Relaxed surfaces of SeGa2Ge2 (I41/amd)

Miller indices refer to the conventional cell with roughly a = 4.1 Å, c = 28.0 Å. A slab's termination, or an adsorbate's site, needn't be the most stable one. Unless it was free, the lattice is the bulk crystal's, which may come from another functional.

A (001) slab (8 Ga, 8 Ge and 4 Se atoms), relaxed in r2SCAN:
20
Lattice="5.8281 0 0 0 5.8281 0 0 0 27.9087" pbc="T T F"
Se 0 0 6.871
Ga 1.167 1.168 8.551
Ga 4.661 4.66 8.551
Ge 2.914 0 9.736
Ge 0 2.914 9.739
Ge 4.363 1.464 11.143
Ge 1.465 4.364 11.143
Ga 0 0 12.4
Ga 2.914 2.914 12.43
Se 1.446 1.457 13.954
Se 4.382 4.371 13.954
Ga 2.914 0 15.479
Ga 0 2.914 15.508
Ge 4.363 1.45 16.766
Ge 1.465 4.378 16.766
Ge 0 0 18.17
Ge 2.914 2.914 18.173
Ga 1.167 1.746 19.358
Ga 4.661 4.082 19.358
Se 0 2.914 21.037

A (001) slab (8 Ga, 8 Ge and 4 Se atoms), relaxed in r2SCAN with the first 8 atoms held:
20
Lattice="4.1211 0 0 0 8.2421 0 0 0 26.6559" pbc="T T F"
Se 0 0 11.161
Se 0 4.121 11.161
Ga 0 2.061 12.702
Ga 0 6.182 12.702
Ge 2.061 2.061 13.954
Ge 2.061 6.182 13.954
Ge 2.061 0 15.352
Ge 2.061 4.121 15.352
Ge 0 2.626 6.845
Ge 0 5.001 7.546
Ge 2.061 2.143 8.243
Ge 2.061 6.147 8.224
Ga 2.061 0.034 9.495
Ga 2.061 4.066 9.68
Ga 0 0.063 16.624
Ga 0 4.053 16.6
Se 0 2.077 18.178
Se 0 6.158 18.183
Ga 2.061 4.842 19.096
Ga 2.061 2.213 20.001

A (112) slab (16 Ga, 16 Ge and 8 Se atoms), relaxed in r2SCAN:
40
Lattice="5.8281 0 0 0 14.2694 0 0 0 24.7214" pbc="T T F"
Ge 1.166 4.005 7.408
Ge 3.205 11.139 7.408
Ga 5.147 2.276 7.788
Ga 5.052 9.411 7.788
Se 4.248 7.071 8.13
Se 0.123 14.206 8.13
Ge 2.873 2.726 8.662
Ge 1.498 9.861 8.662
Ga 5.816 5.396 9.097
Ga 4.383 12.531 9.097
Ga 1.525 1.053 9.843
Ga 2.846 8.188 9.843
Ge 4.387 3.819 10.374
Ge 5.812 10.954 10.374
Se 1.415 6.447 10.967
Se 2.956 13.582 10.967
Ge 0.048 2.172 11.464
Ge 4.323 9.307 11.464
Ga 2.907 4.717 12.104
Ga 1.464 11.852 12.104
Ga 4.378 0.632 12.617
Ga 5.821 7.767 12.617
Ge 1.409 3.177 13.258
Ge 2.962 10.312 13.258
Se 4.329 6.037 13.754
Se 0.042 13.172 13.754
Ge 2.898 1.531 14.347
Ge 1.473 8.665 14.347
Ga 5.76 4.296 14.879
Ga 4.439 11.431 14.879
Ga 2.902 7.088 15.624
Ga 1.469 14.223 15.624
Ge 4.412 2.623 16.059
Ge 5.787 9.758 16.059
Se 1.334 5.413 16.592
Se 3.037 12.548 16.592
Ga 2.138 3.073 16.933
Ga 2.233 10.208 16.933
Ge 0.291 1.345 17.313
Ge 4.081 8.48 17.313

A (1 1 10) slab (24 Ga, 24 Ge and 12 Se atoms), relaxed in r2SCAN:
60
Lattice="5.8281 0 0 0 20.1845 0 0 0 24.2304" pbc="T T F"
Ge 4.36 1.519 6.534
Ge 0.011 11.612 6.534
Ge 4.109 9.85 6.968
Ge 0.262 19.942 6.968
Se 4.243 5.648 7.087
Se 0.128 15.741 7.087
Ga 5.39 3.481 7.498
Ga 5.334 7.831 7.538
Ga 4.809 13.573 7.498
Ga 4.865 17.923 7.538
Ga 3.241 1.509 8.78
Ga 1.13 11.601 8.78
Ge 2.766 9.767 9.036
Ge 1.605 19.859 9.036
Se 1.498 3.621 9.093
Ge 1.377 7.736 9.103
Se 2.873 13.713 9.093
Ge 2.994 17.828 9.103
Ga 2.842 5.766 9.16
Ga 1.529 15.859 9.16
Ga 4.223 9.644 11.012
Ga 0.148 19.736 11.012
Se 4.498 1.625 11.058
Ge 4.335 5.676 11.102
Ge 5.738 7.703 11.098
Se 5.701 11.717 11.058
Ge 0.036 15.768 11.102
Ge 4.462 17.795 11.098
Ga 0.052 3.763 11.196
Ga 4.319 13.855 11.196
Ga 1.405 7.583 13.034
Ga 2.966 17.675 13.034
Ge 1.548 3.642 13.132
Ge 2.95 5.67 13.128
Ge 2.824 13.735 13.132
Ge 1.421 15.762 13.128
Ga 3.062 1.702 13.218
Se 2.787 9.72 13.173
Ga 1.309 11.794 13.218
Se 1.584 19.813 13.173
Ge 0.08 3.609 15.127
Ga 4.443 5.579 15.07
Se 5.787 7.725 15.137
Ge 4.291 13.702 15.127
Ga 5.756 15.671 15.07
Se 4.412 17.817 15.137
Ge 4.519 1.579 15.194
Ge 5.68 11.671 15.194
Ga 4.044 9.837 15.45
Ga 0.327 19.929 15.45
Ga 1.951 3.514 16.693
Ga 1.895 7.865 16.732
Ga 2.42 13.606 16.693
Ga 2.476 17.957 16.732
Se 3.042 5.697 17.143
Se 1.329 15.789 17.143
Ge 3.176 1.496 17.263
Ge 1.195 11.588 17.263
Ge 2.925 9.826 17.696
Ge 1.446 19.918 17.696

A (215) slab (24 Ga, 24 Ge and 12 Se atoms), relaxed in r2SCAN:
60
Lattice="9.215 0 0 -4.6075 14.709 0 0 0 23.2186" pbc="T T F"
Ge -3.492 11.737 6.808
Ge -0.081 4.969 6.941
Se 2.728 8.27 6.971
Ge 4.595 4.308 7.135
Se 1.642 1.286 7.434
Ga 6.963 3.715 7.468
Ga -2.041 13.696 7.504
Ge 3.86 12.917 7.792
Ga -1.511 6.665 7.92
Ga 1.284 9.761 7.958
Ga 2.863 3.221 8.596
Ge 1.763 11.999 8.692
Ge 5.475 6.016 8.778
Se -0.917 8.966 8.796
Ga -0.081 0.286 8.858
Ge -0.114 13.579 9.044
Ga 3.591 7.548 9.105
Ga -2.914 10.908 9.077
Ge 0.917 4.676 9.231
Se 7.33 1.881 9.34
Se 4.535 9.608 10.38
Ga 5.468 0.58 10.494
Ge 1.862 6.556 10.521
Ge -1.805 12.497 10.578
Ga -0.822 3.752 10.671
Se 3.673 2.304 10.95
Ge 6.479 5.274 10.946
Ga 2.709 11.323 10.895
Ge -3.713 14.053 10.925
Ga 0.02 8.089 11.035
Ga 4.588 4.317 12.184
Ga 1.899 1.083 12.324
Ge -1.871 7.132 12.273
Se 0.935 10.101 12.269
Ge 3.713 13.062 12.294
Ga 5.429 8.654 12.548
Ge 1.805 14.618 12.64
Ge 2.745 5.85 12.697
Ga -0.86 11.826 12.725
Se 0.072 2.798 12.839
Se -2.722 10.525 13.878
Ge 3.691 7.73 13.987
Ga 7.521 1.498 14.142
Ga 1.017 4.858 14.113
Ge 0.114 13.536 14.174
Se 5.525 3.44 14.423
Ge -0.868 6.39 14.44
Ga 4.689 12.12 14.361
Ge 2.844 0.407 14.526
Ga 1.744 9.185 14.622
Ga 3.324 2.645 15.261
Ga 6.119 5.741 15.298
Ge -3.86 14.197 15.426
Ga 2.041 13.419 15.715
Ga -2.355 8.691 15.75
Se 2.965 11.119 15.785
Ge 0.012 8.098 16.084
Se 1.879 4.136 16.247
Ge 4.688 7.437 16.278
Ge 8.099 0.669 16.411

A (118) slab (20 Ga, 20 Ge and 10 Se atoms), relaxed in r2SCAN:
50
Lattice="5.8281 0 0 2.914 18.1931 0 0 0 24.904" pbc="T T F"
Ge 1.471 1.235 6.991
Ge 4.274 10.906 7.424
Se 4.264 15.021 7.439
Ga 5.359 17.281 7.704
Ga 5.384 12.953 8.158
Se 5.946 4.953 8.444
Ge 5.771 9.197 8.356
Ga 3.407 2.003 8.476
Ga 4.846 6.994 8.767
Ge 5.657 1.091 8.903
Ge 7.271 17.162 9.198
Ga 2.927 15.29 9.54
Ga 3.122 11.049 9.665
Se 7.341 13.167 9.691
Ge 1.584 9.215 10.169
Ge 2.977 7.188 10.363
Ga 1.39 5.256 10.472
Se 2.753 3.136 10.741
Ga 1.189 1.131 10.918
Ge 5.706 17.444 11.145
Ge 4.382 15.379 11.471
Se 4.5 11.389 11.832
Ga 5.924 13.51 11.833
Ga 5.909 9.288 12.137
Ge 4.36 7.386 12.4
Ge 5.839 5.425 12.504
Ga 4.29 3.523 12.767
Se 5.699 1.422 13.072
Ga 7.189 17.494 13.071
Ge 2.903 15.625 13.433
Ge 7.407 13.56 13.759
Ga 3.182 11.68 13.986
Se 1.618 9.674 14.163
Ga 2.981 7.555 14.432
Ge 1.394 5.623 14.541
Ge 2.787 3.595 14.735
Ga 1.249 1.762 15.239
Se 5.772 17.837 15.213
Ga 4.358 15.714 15.364
Ge 5.842 13.841 15.706
Ge 4.542 11.72 16.001
Ga 5.353 5.816 16.137
Ga 6.792 10.807 16.428
Ge 4.429 3.614 16.548
Se 4.253 7.858 16.46
Ga 7.73 18.051 16.746
Ga 7.754 13.723 17.2
Ge 5.925 1.905 17.48
Se 3.022 15.983 17.465
Ge 2.9 11.576 17.913

A (110) slab (32 Ga, 32 Ge and 16 Se atoms), relaxed in r2SCAN:
80
Lattice="5.8281 0 0 0 27.9375 0 0 0 25.5961" pbc="T T F"
Se 4.371 6.984 6.87
Ge 1.029 3.735 7.197
Ge 1.885 10.234 7.197
Ga 5.09 1.998 7.67
Ga 3.652 11.97 7.67
Ga 5.678 5.625 8.273
Ga 3.064 8.344 8.273
Ge 5.647 17.197 8.253
Ge 3.095 24.709 8.253
Ge 2.853 2.644 8.398
Ge 0.061 11.325 8.398
Se 2.81 14.117 8.494
Se 0.104 27.789 8.494
Ga 3.708 18.66 9.062
Ga 5.035 23.246 9.062
Se 1.457 6.984 9.746
Ge 4.455 4.059 9.786
Ge 4.287 9.91 9.786
Ga 4.428 15.641 9.779
Ga 4.314 26.265 9.779
Ga 1.513 1.285 9.942
Ga 1.401 12.683 9.942
Ge 1.434 18.173 9.925
Ge 1.481 23.734 9.925
Se 4.371 20.953 10.154
Ga 2.874 5.395 11.201
Ga 0.04 8.574 11.201
Ge 0.076 2.726 11.284
Ge 2.838 11.243 11.284
Se 5.764 14.104 11.38
Ge 2.9 16.721 11.397
Ge 0.014 25.185 11.397
Se 2.978 27.802 11.38
Ga 0.121 19.5 11.499
Ga 2.793 22.406 11.499
Se 4.371 6.984 12.503
Ga 4.38 1.521 12.72
Ga 4.362 12.447 12.72
Ge 1.444 4.143 12.768
Ge 1.47 9.826 12.768
Ge 4.384 18.111 12.828
Ge 4.358 23.795 12.828
Ga 1.448 15.49 12.876
Ga 1.466 26.416 12.876
Se 1.457 20.953 13.094
Ga 5.707 5.532 14.097
Ga 3.035 8.437 14.097
Se 0.064 0.135 14.216
Ge 2.928 2.752 14.199
Ge 5.814 11.217 14.199
Se 2.85 13.833 14.216
Ge 5.752 16.694 14.313
Ge 2.99 25.212 14.313
Ga 2.954 19.364 14.395
Ga 5.788 22.543 14.395
Se 1.457 6.984 15.442
Ge 4.395 4.204 15.671
Ge 4.348 9.765 15.671
Ga 4.315 15.254 15.654
Ga 4.427 26.652 15.654
Ga 1.4 1.672 15.817
Ga 1.514 12.297 15.817
Ge 1.373 18.028 15.81
Ge 1.541 23.878 15.81
Se 4.371 20.953 15.85
Ga 2.121 4.691 16.534
Ga 0.794 9.278 16.534
Se 3.018 0.148 17.103
Se 5.724 13.821 17.103
Ge 2.975 16.613 17.198
Ge 5.768 25.293 17.198
Ge 0.181 3.229 17.343
Ge 2.733 10.74 17.343
Ga 0.15 19.593 17.323
Ga 2.764 22.313 17.323
Ga 0.738 15.967 17.926
Ga 2.176 25.939 17.926
Ge 4.799 17.703 18.399
Ge 3.943 24.203 18.399
Se 1.457 20.953 18.726
